Relaxed structures: amorphous Al0.7La0.3O0.91N0.39 on GaN

The learned potential PET-MAD made the insulator by melting and quenching. DFT then relaxed each cell, the stacks only partly.

A periodic stack with two interfaces, and hydrogen caps where the channel is cut (Al37Ga120H18La16N143O54), relaxed in r2SCAN:
388
Lattice="9.5674 5.5237 0 -9.5674 5.5237 0 0 0 47.1731" pbc="T T T"
Ga -4.696 2.814 0.018
Ga 1.615 2.771 0.014
Ga -1.6 8.258 0.044
Ga -1.568 2.774 0.062
Ga 3.219 5.535 0.107
Ga 6.38 5.537 0.079
Ga 1.558 8.26 0.357
N 0.04 1.803 0.588
N 3.185 1.843 0.643
N -7.97 4.611 0.564
N -1.6 4.627 0.635
N 1.591 4.612 0.642
N 8.018 4.633 0.636
N -4.76 4.663 0.579
N -3.226 7.356 0.62
N 3.228 7.413 0.635
N -3.172 1.839 0.692
N 4.795 4.593 0.671
N -0.003 7.324 0.725
Ga -4.768 4.628 2.537
Ga -3.184 1.841 2.616
Ga 0.005 1.833 2.567
Ga 3.193 1.846 2.579
Ga -7.974 4.634 2.592
Ga -1.603 4.618 2.556
Ga 1.579 4.603 2.584
Ga 4.791 4.588 2.605
Ga -3.205 7.35 2.554
Ga -0.021 7.343 2.649
Ga 3.213 7.367 2.632
Ga -1.582 10.132 2.578
N 0 0 3.237
N -4.784 2.762 3.237
N -1.595 2.762 3.237
N 1.595 2.762 3.237
N 4.784 2.762 3.237
N -6.378 5.524 3.237
N -3.189 5.524 3.237
N 0 5.524 3.237
N 3.189 5.524 3.237
N 6.378 5.524 3.237
N -1.595 8.286 3.237
N 1.595 8.286 3.237
Ga 0 0 5.194
Ga -4.784 2.762 5.194
Ga -1.595 2.762 5.194
Ga 1.595 2.762 5.194
Ga 4.784 2.762 5.194
Ga -6.378 5.524 5.194
Ga -3.189 5.524 5.194
Ga 0 5.524 5.194
Ga 3.189 5.524 5.194
Ga 6.378 5.524 5.194
Ga -1.595 8.286 5.194
Ga 1.595 8.286 5.194
N -3.189 1.841 5.835
N 0 1.841 5.835
N 3.189 1.841 5.835
N -7.973 4.603 5.835
N -4.784 4.603 5.835
N -1.595 4.603 5.835
N 1.595 4.603 5.835
N 4.784 4.603 5.835
N 7.973 4.603 5.835
N -3.189 7.365 5.835
N 0 7.365 5.835
N 3.189 7.365 5.835
Ga -3.189 1.841 7.791
Ga 0 1.841 7.791
Ga 3.189 1.841 7.791
Ga -7.973 4.603 7.791
Ga -4.784 4.603 7.791
Ga -1.595 4.603 7.791
Ga 1.595 4.603 7.791
Ga 4.784 4.603 7.791
Ga 7.973 4.603 7.791
Ga -3.189 7.365 7.791
Ga 0 7.365 7.791
Ga 3.189 7.365 7.791
N 0 0 8.432
N -4.784 2.762 8.432
N -1.595 2.762 8.432
N 1.595 2.762 8.432
N 4.784 2.762 8.432
N -6.378 5.524 8.432
N -3.189 5.524 8.432
N 0 5.524 8.432
N 3.189 5.524 8.432
N 6.378 5.524 8.432
N -1.595 8.286 8.432
N 1.595 8.286 8.432
Ga 0 0 10.389
Ga -4.784 2.762 10.389
Ga -1.595 2.762 10.389
Ga 1.595 2.762 10.389
Ga 4.784 2.762 10.389
Ga -6.378 5.524 10.389
Ga -3.189 5.524 10.389
Ga 0 5.524 10.389
Ga 3.189 5.524 10.389
Ga 6.378 5.524 10.389
Ga -1.595 8.286 10.389
Ga 1.595 8.286 10.389
N -3.189 1.841 11.029
N 0 1.841 11.029
N 3.189 1.841 11.029
N -7.973 4.603 11.029
N -4.784 4.603 11.029
N -1.595 4.603 11.029
N 1.595 4.603 11.029
N 4.784 4.603 11.029
N 7.973 4.603 11.029
N -3.189 7.365 11.029
N 0 7.365 11.029
N 3.189 7.365 11.029
H -3.189 1.841 12.049
H 0 1.841 12.049
H 3.189 1.841 12.049
H -7.973 4.603 12.049
H -1.595 4.603 12.049
H 4.784 4.603 12.049
H -3.189 7.365 12.049
H 0 7.365 12.049
H 3.189 7.365 12.049
H -3.189 1.841 16.009
H 0 1.841 16.009
H 3.189 1.841 16.009
H -7.973 4.603 16.009
H -1.595 4.603 16.009
H 4.784 4.603 16.009
H -3.189 7.365 16.009
H 0 7.365 16.009
H 3.189 7.365 16.009
N -3.189 1.841 17.029
N 0 1.841 17.029
N 3.189 1.841 17.029
N -7.973 4.603 17.029
N -4.784 4.603 17.029
N -1.595 4.603 17.029
N 1.595 4.603 17.029
N 4.784 4.603 17.029
N 7.973 4.603 17.029
N -3.189 7.365 17.029
N 0 7.365 17.029
N 3.189 7.365 17.029
Ga 0 0 17.669
Ga -4.784 2.762 17.669
Ga -1.595 2.762 17.669
Ga 1.595 2.762 17.669
Ga 4.784 2.762 17.669
Ga -6.378 5.524 17.669
Ga -3.189 5.524 17.669
Ga 0 5.524 17.669
Ga 3.189 5.524 17.669
Ga 6.378 5.524 17.669
Ga -1.595 8.286 17.669
Ga 1.595 8.286 17.669
N 0 0 19.626
N -4.784 2.762 19.626
N -1.595 2.762 19.626
N 1.595 2.762 19.626
N 4.784 2.762 19.626
N -6.378 5.524 19.626
N -3.189 5.524 19.626
N 0 5.524 19.626
N 3.189 5.524 19.626
N 6.378 5.524 19.626
N -1.595 8.286 19.626
N 1.595 8.286 19.626
Ga -3.189 1.841 20.266
Ga 0 1.841 20.266
Ga 3.189 1.841 20.266
Ga -7.973 4.603 20.266
Ga -4.784 4.603 20.266
Ga -1.595 4.603 20.266
Ga 1.595 4.603 20.266
Ga 4.784 4.603 20.266
Ga 7.973 4.603 20.266
Ga -3.189 7.365 20.266
Ga 0 7.365 20.266
Ga 3.189 7.365 20.266
N -3.189 1.841 22.223
N 0 1.841 22.223
N 3.189 1.841 22.223
N -7.973 4.603 22.223
N -4.784 4.603 22.223
N -1.595 4.603 22.223
N 1.595 4.603 22.223
N 4.784 4.603 22.223
N 7.973 4.603 22.223
N -3.189 7.365 22.223
N 0 7.365 22.223
N 3.189 7.365 22.223
Ga 0 0 22.863
Ga -4.784 2.762 22.863
Ga -1.595 2.762 22.863
Ga 1.595 2.762 22.863
Ga 4.784 2.762 22.863
Ga -6.378 5.524 22.863
Ga -3.189 5.524 22.863
Ga 0 5.524 22.863
Ga 3.189 5.524 22.863
Ga 6.378 5.524 22.863
Ga -1.595 8.286 22.863
Ga 1.595 8.286 22.863
N 0 0 24.82
N -4.784 2.762 24.82
N -1.595 2.762 24.82
N 1.595 2.762 24.82
N 4.784 2.762 24.82
N -6.378 5.524 24.82
N -3.189 5.524 24.82
N 0 5.524 24.82
N 3.189 5.524 24.82
N 6.378 5.524 24.82
N -1.595 8.286 24.82
N 1.595 8.286 24.82
Ga 1.597 4.612 25.441
Ga 7.968 4.604 25.449
Ga -6.378 7.35 25.448
Ga -3.196 7.358 25.45
Ga -0.015 7.378 25.374
Ga -3.181 1.85 25.484
Ga -0.009 1.837 25.476
Ga -4.781 4.62 25.528
Ga -1.588 4.605 25.487
Ga 4.787 4.595 25.47
Ga 3.192 7.374 25.502
Ga 1.6 10.102 25.503
N -0.142 7.423 27.235
N -3.15 1.88 27.443
N 1.614 4.63 27.374
N 4.803 4.561 27.434
N 7.947 4.637 27.385
N -6.42 7.299 27.377
N -3.257 7.351 27.373
N 0.009 1.802 27.465
N -1.53 4.602 27.45
N -4.768 4.664 27.531
N 3.206 7.38 27.494
N 1.59 9.994 27.496
Ga 1.617 2.781 27.942
Ga 0.055 5.636 27.988
Ga 6.365 5.558 28.043
Ga -4.856 8.224 28.034
Ga -1.703 8.314 27.98
Ga 0.013 10.976 28.021
Ga -4.735 2.809 28.131
Ga 3.233 5.501 28.066
Ga 1.454 8.056 28.099
Ga -1.531 2.774 28.151
Ga -6.444 5.485 28.166
Ga -3.088 5.574 28.155
N 0.701 6.66 29.551
O 1.792 2.852 29.768
O -4.249 2.957 29.919
O 3.357 5.509 29.881
O 6.545 5.592 29.9
O -5.032 7.752 29.87
N -1.987 8.358 29.896
O -0.118 10.618 29.879
O -6.911 5.635 30.023
O -1.282 3.071 30.073
N -2.596 5.738 30.071
Al 7.853 4.566 30.44
Al -0.852 6.991 30.508
Al -2.914 3.938 30.644
Al -3.466 7.34 30.576
Al 1.819 5.734 30.695
Al 2.873 1.755 30.79
Al 0.402 2.91 30.929
Al -8.424 5.358 31.13
O 0.775 4.551 31.569
La 5.041 6.519 31.556
N 1.059 1.498 31.89
O 2.457 6.773 31.994
O 1.62 9.518 32.155
O -1.594 10.067 32.178
O -5.811 6.972 32.309
N -0.496 7.307 32.306
O -3.415 7.763 32.349
N -3.349 3.979 32.392
O 4.32 4.464 32.501
Al 1.255 7.872 32.766
La -5.556 4.489 32.937
Al -1.853 8.382 32.883
Al 4.553 2.825 33.057
La -1.375 4.929 33.248
O 6.696 6.689 33.41
La 2.449 5.077 33.84
Al 7.655 5.308 33.766
O 4.503 7.936 34.246
O 0.588 3.844 34.401
O -2.226 9.179 34.407
Al -3.322 2.394 34.646
N 1.679 7.523 34.563
O 3.749 2.937 34.67
La 1.341 1.625 34.802
O 8.893 5.739 34.917
O -5.959 5.334 35.067
O -1.545 6.5 35.054
O -2.485 3.876 35.161
Al 3.298 7.405 35.467
La -0.192 8.564 35.732
La -3.755 6.374 35.981
N 3.672 5.56 36.118
O 6.482 6.807 36.161
Al 3.685 3.63 36.413
La -0.388 4.817 36.409
Al 8.171 6.266 36.515
Al -6.422 4.615 36.627
O -0.264 2.076 36.692
O -8.17 4.772 36.725
O 2.05 3.134 36.926
N 3.832 8.256 37.041
Al 5.024 6.374 37.151
O -4.69 8.101 37.196
O 0.237 7.067 37.438
N 8.325 4.953 37.811
N -5.513 5.37 37.997
Al 0.775 2.571 38.09
N -2.771 6.252 38.136
Al 0.561 10.604 38.308
Al -4.958 3.701 38.496
N -0.247 4.134 38.675
N 5.376 5.777 38.843
Al -4.751 6.865 38.777
La 2.179 7.174 38.758
Al -2.129 4.706 38.999
O -3.351 3.486 39.139
N 0.991 1.116 39.234
La -1.325 7.76 39.204
Al 7.227 5.408 39.259
O 0.961 9.171 39.325
O 4.148 2.81 39.65
Al 5.036 4.307 39.884
O 3.7 8.543 39.875
O -1.8 1.182 40.335
N -2.702 9.387 40.335
Al 0.018 4.728 40.453
O -1.636 5.413 40.542
Al -0.107 1.553 40.636
O -4.887 6.275 40.652
La -6.996 4.935 40.855
N 1.165 6.188 40.97
La 5.68 7.747 41.233
O 0.187 3.198 41.27
O 3.989 4.535 41.345
Al -5.424 7.887 41.462
Al 2.659 5.577 41.912
Al -2.372 8.735 42.091
O 0.335 0.708 42.18
Al 0.391 7.448 42.157
O -5.341 4.139 42.424
La -3.328 5.585 42.354
O -4.003 8.25 42.524
N -1.342 7.24 42.647
O 3.768 6.758 42.684
N 1.172 9.015 42.65
O 3.083 1.808 42.782
N -2.541 3.302 42.885
O 7.811 4.542 43.127
O 2.084 4.565 43.205
Al 0.06 10.359 43.173
La -0.231 2.741 43.513
La 4.758 4.683 43.869
La 3.171 8.684 44.027
Al 3.11 1.809 44.539
Al -1.352 6.648 44.564
Al -2.943 3.61 44.66
Al 1.692 4.825 44.85
Al -1.728 9.922 44.915
N -2.86 5.475 45.003
O -0.184 10.879 45.035
N 0.127 5.628 45.177
O 4.414 2.773 45.287
O 1.722 2.942 45.281
O -6.589 5.719 45.257
O -1.609 2.728 45.432
O -4.452 2.931 45.372
O 6.422 5.291 45.421
N -1.48 8.25 45.403
O 3.162 5.588 45.452
Ga -3.15 5.575 46.896
Ga -9.552 5.517 47.011
Ga 4.776 2.761 47.114
Ga -0.028 5.522 47.065
Ga -6.352 5.556 47.086

A periodic stack with two interfaces, and hydrogen caps where the channel is cut (Al37Ga120H18La16N143O54), relaxed in r2SCAN:
388
Lattice="9.5674 5.5237 0 -9.5674 5.5237 0 0 0 47.4536" pbc="T T T"
Ga 1.663 2.746 0.012
Ga -3.203 5.485 0.084
Ga -1.581 8.256 0.055
Ga 4.79 8.274 0.051
Ga 0.02 11.027 0.064
Ga -1.568 2.726 0.168
N 1.604 4.592 0.599
N 4.781 4.604 0.642
N 7.973 4.604 0.632
N -6.319 7.334 0.611
N 3.182 7.347 0.604
N 0.055 1.817 0.688
N -4.78 4.565 0.702
N -1.578 4.594 0.67
N -3.174 7.331 0.655
N 0.016 7.324 0.661
N 6.38 7.349 0.671
N 1.595 10.091 0.663
Ga 0.016 1.837 2.62
Ga -4.787 4.599 2.619
Ga -1.586 4.613 2.602
Ga 1.594 4.608 2.558
Ga 4.778 4.603 2.575
Ga 7.97 4.606 2.589
Ga -6.365 7.36 2.565
Ga -3.193 7.363 2.595
Ga 0.006 7.355 2.587
Ga 3.183 7.359 2.569
Ga 6.373 7.36 2.611
Ga 1.598 10.119 2.595
N 0 0 3.237
N -4.784 2.762 3.237
N -1.595 2.762 3.237
N 1.595 2.762 3.237
N 4.784 2.762 3.237
N -6.378 5.524 3.237
N -3.189 5.524 3.237
N 0 5.524 3.237
N 3.189 5.524 3.237
N 6.378 5.524 3.237
N -1.595 8.286 3.237
N 1.595 8.286 3.237
Ga 0 0 5.194
Ga -4.784 2.762 5.194
Ga -1.595 2.762 5.194
Ga 1.595 2.762 5.194
Ga 4.784 2.762 5.194
Ga -6.378 5.524 5.194
Ga -3.189 5.524 5.194
Ga 0 5.524 5.194
Ga 3.189 5.524 5.194
Ga 6.378 5.524 5.194
Ga -1.595 8.286 5.194
Ga 1.595 8.286 5.194
N -3.189 1.841 5.835
N 0 1.841 5.835
N 3.189 1.841 5.835
N -7.973 4.603 5.835
N -4.784 4.603 5.835
N -1.595 4.603 5.835
N 1.595 4.603 5.835
N 4.784 4.603 5.835
N 7.973 4.603 5.835
N -3.189 7.365 5.835
N 0 7.365 5.835
N 3.189 7.365 5.835
Ga -3.189 1.841 7.792
Ga 0 1.841 7.792
Ga 3.189 1.841 7.792
Ga -7.973 4.603 7.792
Ga -4.784 4.603 7.792
Ga -1.595 4.603 7.792
Ga 1.595 4.603 7.792
Ga 4.784 4.603 7.792
Ga 7.973 4.603 7.792
Ga -3.189 7.365 7.792
Ga 0 7.365 7.792
Ga 3.189 7.365 7.792
N 0 0 8.432
N -4.784 2.762 8.432
N -1.595 2.762 8.432
N 1.595 2.762 8.432
N 4.784 2.762 8.432
N -6.378 5.524 8.432
N -3.189 5.524 8.432
N 0 5.524 8.432
N 3.189 5.524 8.432
N 6.378 5.524 8.432
N -1.595 8.286 8.432
N 1.595 8.286 8.432
Ga 0 0 10.389
Ga -4.784 2.762 10.389
Ga -1.595 2.762 10.389
Ga 1.595 2.762 10.389
Ga 4.784 2.762 10.389
Ga -6.378 5.524 10.389
Ga -3.189 5.524 10.389
Ga 0 5.524 10.389
Ga 3.189 5.524 10.389
Ga 6.378 5.524 10.389
Ga -1.595 8.286 10.389
Ga 1.595 8.286 10.389
N -3.189 1.841 11.029
N 0 1.841 11.029
N 3.189 1.841 11.029
N -7.973 4.603 11.029
N -4.784 4.603 11.029
N -1.595 4.603 11.029
N 1.595 4.603 11.029
N 4.784 4.603 11.029
N 7.973 4.603 11.029
N -3.189 7.365 11.029
N 0 7.365 11.029
N 3.189 7.365 11.029
H -3.189 1.841 12.049
H 0 1.841 12.049
H 3.189 1.841 12.049
H -7.973 4.603 12.049
H -1.595 4.603 12.049
H 4.784 4.603 12.049
H -3.189 7.365 12.049
H 0 7.365 12.049
H 3.189 7.365 12.049
H -3.189 1.841 16.009
H 0 1.841 16.009
H 3.189 1.841 16.009
H -7.973 4.603 16.009
H -1.595 4.603 16.009
H 4.784 4.603 16.009
H -3.189 7.365 16.009
H 0 7.365 16.009
H 3.189 7.365 16.009
N -3.189 1.841 17.029
N 0 1.841 17.029
N 3.189 1.841 17.029
N -7.973 4.603 17.029
N -4.784 4.603 17.029
N -1.595 4.603 17.029
N 1.595 4.603 17.029
N 4.784 4.603 17.029
N 7.973 4.603 17.029
N -3.189 7.365 17.029
N 0 7.365 17.029
N 3.189 7.365 17.029
Ga 0 0 17.669
Ga -4.784 2.762 17.669
Ga -1.595 2.762 17.669
Ga 1.595 2.762 17.669
Ga 4.784 2.762 17.669
Ga -6.378 5.524 17.669
Ga -3.189 5.524 17.669
Ga 0 5.524 17.669
Ga 3.189 5.524 17.669
Ga 6.378 5.524 17.669
Ga -1.595 8.286 17.669
Ga 1.595 8.286 17.669
N 0 0 19.626
N -4.784 2.762 19.626
N -1.595 2.762 19.626
N 1.595 2.762 19.626
N 4.784 2.762 19.626
N -6.378 5.524 19.626
N -3.189 5.524 19.626
N 0 5.524 19.626
N 3.189 5.524 19.626
N 6.378 5.524 19.626
N -1.595 8.286 19.626
N 1.595 8.286 19.626
Ga -3.189 1.841 20.266
Ga 0 1.841 20.266
Ga 3.189 1.841 20.266
Ga -7.973 4.603 20.266
Ga -4.784 4.603 20.266
Ga -1.595 4.603 20.266
Ga 1.595 4.603 20.266
Ga 4.784 4.603 20.266
Ga 7.973 4.603 20.266
Ga -3.189 7.365 20.266
Ga 0 7.365 20.266
Ga 3.189 7.365 20.266
N -3.189 1.841 22.223
N 0 1.841 22.223
N 3.189 1.841 22.223
N -7.973 4.603 22.223
N -4.784 4.603 22.223
N -1.595 4.603 22.223
N 1.595 4.603 22.223
N 4.784 4.603 22.223
N 7.973 4.603 22.223
N -3.189 7.365 22.223
N 0 7.365 22.223
N 3.189 7.365 22.223
Ga 0 0 22.863
Ga -4.784 2.762 22.863
Ga -1.595 2.762 22.863
Ga 1.595 2.762 22.863
Ga 4.784 2.762 22.863
Ga -6.378 5.524 22.863
Ga -3.189 5.524 22.863
Ga 0 5.524 22.863
Ga 3.189 5.524 22.863
Ga 6.378 5.524 22.863
Ga -1.595 8.286 22.863
Ga 1.595 8.286 22.863
N 0 0 24.82
N -4.784 2.762 24.82
N -1.595 2.762 24.82
N 1.595 2.762 24.82
N 4.784 2.762 24.82
N -6.378 5.524 24.82
N -3.189 5.524 24.82
N 0 5.524 24.82
N 3.189 5.524 24.82
N 6.378 5.524 24.82
N -1.595 8.286 24.82
N 1.595 8.286 24.82
Ga 3.19 1.848 25.42
Ga -4.772 4.612 25.439
Ga -1.594 4.63 25.438
Ga 1.591 4.62 25.447
Ga 4.78 4.61 25.439
Ga 3.177 7.367 25.444
Ga 6.365 7.351 25.439
Ga 0.013 1.82 25.457
Ga -3.183 7.375 25.464
Ga -0.008 7.373 25.506
Ga -1.59 10.111 25.497
Ga 1.581 10.126 25.482
N 3.162 1.883 27.354
N -8.005 4.646 27.443
N -4.753 4.637 27.373
N -1.608 4.639 27.399
N 4.777 4.641 27.377
N 1.588 4.654 27.367
N -3.219 7.41 27.401
N 3.178 7.398 27.364
N -1.6 10.098 27.441
N -0.007 1.824 27.484
N 6.375 7.348 27.464
N -0.029 7.394 27.456
Ga -1.597 2.799 27.778
Ga 4.747 2.811 27.94
Ga -6.378 5.55 27.923
Ga -4.809 2.797 27.96
Ga 1.584 2.832 27.966
Ga 3.188 5.568 28.024
Ga 0.01 5.55 28.139
Ga 6.389 5.474 28.063
Ga -3.176 5.594 28.091
Ga 1.574 8.314 28.09
Ga -1.626 8.261 28.215
Ga -0.046 10.999 28.216
O -6.051 5.806 29.731
O -4.948 2.999 29.808
O 1.845 3.01 29.799
O 4.588 2.929 29.908
O 6.338 5.125 29.913
N 3.263 5.646 29.937
O 1.851 8.35 29.874
N 0.024 5.37 29.989
N -3.186 5.732 30.007
O -0.329 10.799 30.023
N -1.86 8.116 30.143
Al -4.686 4.708 30.411
Al 3.053 1.88 30.524
Al 1.648 4.746 30.539
Al 3.223 7.472 30.49
Al 4.761 4.832 30.709
Al -1.39 6.219 30.744
Al -3.563 7.498 30.675
Al -1.701 9.924 30.755
O -5.025 4.674 32.024
La 1.737 9.995 31.99
N -7.08 6.911 32.097
O 1.782 4.395 32.2
O 3.188 7.558 32.192
O -4.26 7.742 32.231
O 4.955 5.362 32.347
O 7.637 4.503 32.461
O -1.609 6.282 32.508
La 0.342 2.357 32.743
Al 4.349 6.777 33.201
O 0.401 0.264 33.329
Al -5.699 7.155 33.265
O 0.562 8.436 33.27
Al -0.372 7.064 33.557
O -1.789 1.6 33.711
Al -5.038 4.396 33.709
Al 8.367 5.427 33.83
O -4.389 2.704 33.9
Al 2.194 4.62 33.874
O -6.734 4.471 33.983
La 5.872 3.675 34.115
O 0.707 5.821 34.228
N 3.428 3.142 34.287
Al -2.669 5.92 34.281
O 3.436 5.872 34.521
N -4.529 6.058 34.458
Al -2.732 2.668 34.753
O 0.904 3.419 34.924
N -1.965 4.366 34.875
O -1.651 7.336 34.856
La 2.253 8.22 35.146
N 7.851 4.61 35.37
Al -0.25 4.805 35.424
Al 2.401 2.669 35.716
Al 3.702 5.282 36.27
Al -5.385 5.828 36.263
N 6.299 7.327 36.276
Al -1.08 8.601 36.276
O -6.995 6.643 36.441
Al 6.757 5.521 36.548
N 5.266 4.4 36.564
N -5.758 4.101 36.723
N 0.681 8.567 36.852
O 2.5 3.984 36.951
N 0.164 5.591 37.044
Al 4.773 8.172 37.224
N 3.308 6.797 37.267
O -4.337 6.747 37.396
Al -3.85 8.446 37.634
Al 1.202 6.977 37.669
O -2.111 8.235 37.655
Al -2.195 2.152 37.822
Al 0.851 4.084 37.783
N -0.689 3.121 38.036
O 7.501 5.924 38.123
La -7.916 4.819 38.193
O -3.532 3.149 38.487
La -2.455 5.304 38.473
O 5.291 3.47 39.271
La 3.77 5.369 39.253
O 1.377 6.839 39.406
O 1.427 3.925 39.529
Al -0.428 3.324 39.851
La 7.601 4.768 40.112
N 0.323 9.982 40.072
N -0.816 5.021 40.495
Al 0.983 5.487 40.47
O -0.988 1.872 40.608
O -3.899 5.449 40.603
O -6.535 5.563 40.733
O 5.219 6.113 40.696
La -5.264 7.55 40.788
Al -5.257 4.561 41.481
O 3.791 8.416 41.522
N 2.356 5.796 41.718
La 1.197 8.392 41.677
La 0.909 0.816 41.803
Al 4.012 6.692 41.892
La -2.206 6.035 42.264
O 7.853 5.325 42.425
La -2.32 2.035 42.538
O 2.761 2.579 42.455
O -3.855 7.859 42.616
N -0.582 7.627 43.097
O -4.825 4.928 43.214
N 0.028 2.369 43.348
O -8.041 4.645 43.26
O 4.985 6.525 43.327
O -2.136 4.158 43.497
La 1.533 4.358 43.631
La -2.599 9.377 43.993
La -5.721 7.148 44.262
Al -4.782 4.3 44.888
Al -0.192 7.366 44.864
Al 4.747 6.451 45.019
Al 1.589 10.056 44.976
Al 0.131 1.874 45.051
Al -1.642 4.424 45.124
N -0.215 5.566 45.44
O 3.283 5.613 45.523
O 1.673 2.627 45.607
N -6.315 5.107 45.583
O -9.289 5.677 45.638
O 6.226 5.667 45.612
O 4.821 8.167 45.586
O -4.494 8.381 45.598
O 1.229 8.382 45.573
O -3.28 5.013 45.705
O -1.481 8.268 45.7
O -1.275 2.777 45.788
Ga 0.009 5.505 47.339
Ga -6.36 5.465 47.43
Ga 3.185 5.493 47.367
Ga 6.376 5.513 47.439
Ga -4.72 8.304 47.408
Ga 1.574 8.255 47.444
